Relaxed structures: Hf2CoCuGe2

In Hf2CoCuGe2, every Cu atom was replaced by Zn, Pd or Pt. Each began in the structure of Hf2CoCuGe2, and the atoms and the lattice relaxed within its symmetry.

Hf2CoCuGe2 (P3m1), relaxed in LDA (VASP):
{"group": "P3m1", "cell": {"a": 4.038, "c": 6.359}, "sites": [["Co", "1b", "1/3", "2/3", 0.1602], ["Cu", "1c", "2/3", "1/3", 0.6782], ["Ge", "1b", "1/3", "2/3", 0.7662], ["Ge", "1c", "2/3", "1/3", 0.2544], ["Hf", "1a", 0, 0, 0.0027], ["Hf", "1a", 0, 0, 0.4854]]}

Hf2CoCuGe2 (P3m1), relaxed in r2SCAN-L (VASP):
{"group": "P3m1", "cell": {"a": 4.104, "c": 6.478}, "sites": [["Co", "1b", "1/3", "2/3", 0.1595], ["Cu", "1c", "2/3", "1/3", 0.675], ["Ge", "1b", "1/3", "2/3", 0.7681], ["Ge", "1c", "2/3", "1/3", 0.2555], ["Hf", "1a", 0, 0, 0.0038], ["Hf", "1a", 0, 0, 0.4854]]}

Hf2CoCuGe2 (P3m1), relaxed in r2SCAN+rVV10 (our DFT code):
{"group": "P3m1", "cell": {"a": 4.078, "c": 6.452}, "sites": [["Co", "1b", "1/3", "2/3", 0.1598], ["Cu", "1c", "2/3", "1/3", 0.6766], ["Ge", "1b", "1/3", "2/3", 0.7673], ["Ge", "1c", "2/3", "1/3", 0.2548], ["Hf", "1a", 0, 0, 0.0032], ["Hf", "1a", 0, 0, 0.4856]]}

Hf2CoCuGe2 (P3m1), relaxed in HSE06 (our DFT code):
{"group": "P3m1", "cell": {"a": 4.091, "c": 6.489}, "sites": [["Co", "1b", "1/3", "2/3", 0.1588], ["Cu", "1c", "2/3", "1/3", 0.679], ["Ge", "1b", "1/3", "2/3", 0.7673], ["Ge", "1c", "2/3", "1/3", 0.2543], ["Hf", "1a", 0, 0, 0.0044], ["Hf", "1a", 0, 0, 0.4834]]}

Hf2CoCuGe2 (P3m1), relaxed in HISS+SOC (our DFT code):
{"group": "P3m1", "cell": {"a": 4.069, "c": 6.469}, "sites": [["Co", "1b", "1/3", "2/3", 0.1592], ["Cu", "1c", "2/3", "1/3", 0.6788], ["Ge", "1b", "1/3", "2/3", 0.7676], ["Ge", "1c", "2/3", "1/3", 0.2546], ["Hf", "1a", 0, 0, 0.0046], ["Hf", "1a", 0, 0, 0.4823]]}

Hf2CoZnGe2 (P3m1), relaxed in PBEsol (our DFT code):
{"group": "P3m1", "cell": {"a": 4.144, "c": 6.318}, "sites": [["Co", "1b", "1/3", "2/3", 0.1669], ["Ge", "1b", "1/3", "2/3", 0.7669], ["Ge", "1c", "2/3", "1/3", 0.2425], ["Hf", "1a", 0, 0, 0.4757], ["Hf", "1a", 0, 0, 0.9977], ["Zn", "1c", "2/3", "1/3", 0.6975]]}

Hf2CoZnGe2 (P3m1), relaxed in LDA (VASP):
{"group": "P3m1", "cell": {"a": 4.103, "c": 6.27}, "sites": [["Co", "1b", "1/3", "2/3", 0.1665], ["Ge", "1b", "1/3", "2/3", 0.7671], ["Ge", "1c", "2/3", "1/3", 0.2434], ["Hf", "1a", 0, 0, 0.4758], ["Hf", "1a", 0, 0, 0.9984], ["Zn", "1c", "2/3", "1/3", 0.6961]]}

Hf2CoZnGe2 (P3m1), relaxed in r2SCAN-L (VASP):
{"group": "P3m1", "cell": {"a": 4.174, "c": 6.375}, "sites": [["Co", "1b", "1/3", "2/3", 0.1654], ["Ge", "1b", "1/3", "2/3", 0.7689], ["Ge", "1c", "2/3", "1/3", 0.2441], ["Hf", "1a", 0, 0, 0.4761], ["Hf", "1a", 0, 0, 0.9993], ["Zn", "1c", "2/3", "1/3", 0.6934]]}

Hf2CoZnGe2 (P3m1), relaxed in r2SCAN+rVV10 (our DFT code):
{"group": "P3m1", "cell": {"a": 4.142, "c": 6.364}, "sites": [["Co", "1b", "1/3", "2/3", 0.1653], ["Ge", "1b", "1/3", "2/3", 0.7667], ["Ge", "1c", "2/3", "1/3", 0.2434], ["Hf", "1a", 0, 0, 0.4762], ["Hf", "1a", 0, 0, 0.9984], ["Zn", "1c", "2/3", "1/3", 0.6972]]}

Hf2CoZnGe2 (P3m1), relaxed in HSE06 (our DFT code):
{"group": "P3m1", "cell": {"a": 4.157, "c": 6.411}, "sites": [["Co", "1b", "1/3", "2/3", 0.164], ["Ge", "1b", "1/3", "2/3", 0.7686], ["Ge", "1c", "2/3", "1/3", 0.2428], ["Hf", "1a", 0, 0, 0], ["Hf", "1a", 0, 0, 0.4744], ["Zn", "1c", "2/3", "1/3", 0.6974]]}

Hf2CoZnGe2 (P3m1), relaxed in HISS+SOC (our DFT code):
{"group": "P3m1", "cell": {"a": 4.13, "c": 6.4}, "sites": [["Co", "1b", "1/3", "2/3", 0.1643], ["Ge", "1b", "1/3", "2/3", 0.7687], ["Ge", "1c", "2/3", "1/3", 0.2432], ["Hf", "1a", 0, 0, 0], ["Hf", "1a", 0, 0, 0.4735], ["Zn", "1c", "2/3", "1/3", 0.6974]]}

Hf2CoPdGe2 (P3m1), relaxed in PBEsol (our DFT code):
{"group": "P3m1", "cell": {"a": 4.137, "c": 6.498}, "sites": [["Co", "1b", "1/3", "2/3", 0.1682], ["Ge", "1b", "1/3", "2/3", 0.7794], ["Ge", "1c", "2/3", "1/3", 0.2506], ["Hf", "1a", 0, 0, 0.4769], ["Hf", "1a", 0, 0, 0.9978], ["Pd", "1c", "2/3", "1/3", 0.6742]]}

Hf2CoPdGe2 (P3m1), relaxed in LDA (VASP):
{"group": "P3m1", "cell": {"a": 4.1, "c": 6.451}, "sites": [["Co", "1b", "1/3", "2/3", 0.1675], ["Ge", "1b", "1/3", "2/3", 0.7803], ["Ge", "1c", "2/3", "1/3", 0.2508], ["Hf", "1a", 0, 0, 0.4771], ["Hf", "1a", 0, 0, 0.9988], ["Pd", "1c", "2/3", "1/3", 0.6726]]}

Hf2CoPdGe2 (P3m1), relaxed in r2SCAN-L (VASP):
{"group": "P3m1", "cell": {"a": 4.164, "c": 6.576}, "sites": [["Co", "1b", "1/3", "2/3", 0.167], ["Ge", "1b", "1/3", "2/3", 0.7832], ["Ge", "1c", "2/3", "1/3", 0.2524], ["Hf", "1a", 0, 0, 0.4764], ["Hf", "1a", 0, 0, 0.9988], ["Pd", "1c", "2/3", "1/3", 0.6694]]}

Hf2CoPdGe2 (P3m1), relaxed in r2SCAN+rVV10 (our DFT code):
{"group": "P3m1", "cell": {"a": 4.137, "c": 6.555}, "sites": [["Co", "1b", "1/3", "2/3", 0.1673], ["Ge", "1b", "1/3", "2/3", 0.7817], ["Ge", "1c", "2/3", "1/3", 0.2516], ["Hf", "1a", 0, 0, 0.4766], ["Hf", "1a", 0, 0, 0.9983], ["Pd", "1c", "2/3", "1/3", 0.6716]]}

Hf2CoPdGe2 (P3m1), relaxed in HSE06 (our DFT code):
{"group": "P3m1", "cell": {"a": 4.14, "c": 6.591}, "sites": [["Co", "1b", "1/3", "2/3", 0.1679], ["Ge", "1b", "1/3", "2/3", 0.7814], ["Ge", "1c", "2/3", "1/3", 0.2509], ["Hf", "1a", 0, 0, 0.4751], ["Hf", "1a", 0, 0, 0.9982], ["Pd", "1c", "2/3", "1/3", 0.6736]]}

Hf2CoPdGe2 (P3m1), relaxed in HISS+SOC (our DFT code):
{"group": "P3m1", "cell": {"a": 4.118, "c": 6.58}, "sites": [["Co", "1b", "1/3", "2/3", 0.1693], ["Ge", "1b", "1/3", "2/3", 0.7825], ["Ge", "1c", "2/3", "1/3", 0.2509], ["Hf", "1a", 0, 0, 0.4731], ["Hf", "1a", 0, 0, 0.9972], ["Pd", "1c", "2/3", "1/3", 0.6742]]}

Hf2CoPtGe2 (P3m1), relaxed in PBEsol (our DFT code):
{"group": "P3m1", "cell": {"a": 4.143, "c": 6.547}, "sites": [["Co", "1b", "1/3", "2/3", 0.1672], ["Ge", "1b", "1/3", "2/3", 0.7836], ["Ge", "1c", "2/3", "1/3", 0.2482], ["Hf", "1a", 0, 0, 0.4788], ["Hf", "1a", 0, 0, 0.9998], ["Pt", "1c", "2/3", "1/3", 0.6696]]}

Hf2CoPtGe2 (P3m1), relaxed in LDA (VASP):
{"group": "P3m1", "cell": {"a": 4.109, "c": 6.503}, "sites": [["Co", "1b", "1/3", "2/3", 0.1665], ["Ge", "1b", "1/3", "2/3", 0.7848], ["Ge", "1c", "2/3", "1/3", 0.2483], ["Hf", "1a", 0, 0, 0.0007], ["Hf", "1a", 0, 0, 0.4786], ["Pt", "1c", "2/3", "1/3", 0.6683]]}

Hf2CoPtGe2 (P3m1), relaxed in r2SCAN-L (VASP):
{"group": "P3m1", "cell": {"a": 4.166, "c": 6.64}, "sites": [["Co", "1b", "1/3", "2/3", 0.1658], ["Ge", "1b", "1/3", "2/3", 0.7873], ["Ge", "1c", "2/3", "1/3", 0.2493], ["Hf", "1a", 0, 0, 0.0016], ["Hf", "1a", 0, 0, 0.4785], ["Pt", "1c", "2/3", "1/3", 0.6647]]}

Hf2CoPtGe2 (P3m1), relaxed in r2SCAN+rVV10 (our DFT code):
{"group": "P3m1", "cell": {"a": 4.14, "c": 6.611}, "sites": [["Co", "1b", "1/3", "2/3", 0.166], ["Ge", "1b", "1/3", "2/3", 0.7852], ["Ge", "1c", "2/3", "1/3", 0.2494], ["Hf", "1a", 0, 0, 0.0005], ["Hf", "1a", 0, 0, 0.4784], ["Pt", "1c", "2/3", "1/3", 0.6677]]}

Hf2CoPtGe2 (P3m1), relaxed in HSE06 (our DFT code):
{"group": "P3m1", "cell": {"a": 4.144, "c": 6.634}, "sites": [["Co", "1b", "1/3", "2/3", 0.1655], ["Ge", "1b", "1/3", "2/3", 0.7845], ["Ge", "1c", "2/3", "1/3", 0.249], ["Hf", "1a", 0, 0, 0.0009], ["Hf", "1a", 0, 0, 0.4783], ["Pt", "1c", "2/3", "1/3", 0.669]]}

Hf2CoPtGe2 (P3m1), relaxed in HISS+SOC (our DFT code):
{"group": "P3m1", "cell": {"a": 4.121, "c": 6.615}, "sites": [["Co", "1b", "1/3", "2/3", 0.1657], ["Ge", "1b", "1/3", "2/3", 0.7846], ["Ge", "1c", "2/3", "1/3", 0.2493], ["Hf", "1a", 0, 0, 0.0004], ["Hf", "1a", 0, 0, 0.4777], ["Pt", "1c", "2/3", "1/3", 0.6695]]}
